Relaxed structures: P63/mmc WSe2(0001) on P63/mmc K3As(0001)

3 cells of WSe2(0001) on 1 of K3As(0001), with [01-10] along [11-20]; the film is strained by +0.7% and +0.7% in the plane and +0.0% along its normal. The learned potential PET-MAD placed the film on the substrate, for up to three pairs of terminations. DFT then relaxed up to 6 Å on each side of the interface, with the rest of the substrate held and the rest of the film rigid, and the same atoms of each slab alone.

The interface (5 As, 15 K, 24 Se and 12 W atoms), relaxed in r2SCAN+rVV10:
56
Lattice="5.7547 0 0 -2.8774 4.9838 0 0 0 64" pbc="T T F"
K 0.006 3.327 7.101
K 0.006 0.001 8.859
As 2.871 1.655 8.854
K -0.001 3.322 10.599
K 2.877 1.661 12.284
K 0 0 13.993
As 0 3.322 13.993
K 2.877 1.661 15.702
K 0 3.322 17.369
K 0 0 19.078
As 2.877 1.661 19.078
K 0 3.322 20.787
K 2.877 1.661 22.453
K 0 0 24.163
As 0 3.322 24.163
K 2.877 1.661 25.872
K -0.002 3.325 27.547
As 2.863 1.658 29.231
K 2.863 4.98 29.592
K -0.02 3.313 30.996
Se 4.752 1.637 33.777
Se 1.89 3.304 33.779
Se -1.001 4.975 33.778
W 0.919 1.646 35.44
W 3.801 3.305 35.44
W 0.92 4.964 35.44
Se 4.756 1.643 37.1
Se 1.882 3.304 37.099
Se -0.997 4.968 37.1
Se 0.92 1.642 40.334
Se 3.798 3.303 40.334
Se 0.92 4.964 40.334
W 4.756 1.642 41.993
W 1.878 3.304 41.993
W -0.999 4.965 41.993
Se 0.92 1.643 43.652
Se 3.797 3.304 43.652
Se 0.92 4.965 43.652
Se 4.763 1.653 46.876
Se 1.885 3.314 46.876
Se -0.992 4.976 46.876
W 0.927 1.652 48.534
W 3.804 3.314 48.534
W 0.927 4.975 48.534
Se 4.763 1.652 50.193
Se 1.886 3.313 50.193
Se -0.991 4.975 50.193
Se 0.934 1.647 53.515
Se 3.811 3.308 53.515
Se 0.934 4.97 53.515
W 4.769 1.648 55.167
W 1.892 3.31 55.167
W -0.985 4.971 55.167
Se 0.936 1.648 56.823
Se 3.813 3.31 56.823
Se 0.936 4.971 56.823

The strained slab of P63/mmc WSe2(0001) alone (24 Se and 12 W atoms), relaxed in r2SCAN+rVV10:
36
Lattice="5.7547 0 0 -2.8774 4.9838 0 0 0 38.4" pbc="T T F"
Se 4.741 1.63 7.662
Se 1.863 3.291 7.662
Se -1.014 4.952 7.662
W 0.904 1.63 9.319
W 3.781 3.291 9.319
W 0.904 4.952 9.319
Se 4.74 1.63 10.977
Se 1.863 3.291 10.977
Se -1.014 4.952 10.977
Se 0.896 1.62 14.27
Se 3.773 3.281 14.27
Se 0.896 4.942 14.27
W 4.731 1.621 15.928
W 1.854 3.282 15.928
W -1.023 4.943 15.928
Se 0.895 1.621 17.588
Se 3.773 3.282 17.588
Se 0.896 4.943 17.588
Se 4.738 1.631 20.811
Se 1.861 3.292 20.811
Se -1.016 4.954 20.811
W 0.903 1.631 22.47
W 3.78 3.292 22.47
W 0.903 4.953 22.47
Se 4.739 1.63 24.129
Se 1.862 3.291 24.129
Se -1.016 4.953 24.129
Se 0.91 1.625 27.451
Se 3.787 3.286 27.451
Se 0.909 4.948 27.451
W 4.745 1.626 29.103
W 1.867 3.288 29.103
W -1.01 4.949 29.103
Se 0.911 1.627 30.758
Se 3.789 3.288 30.758
Se 0.911 4.949 30.758
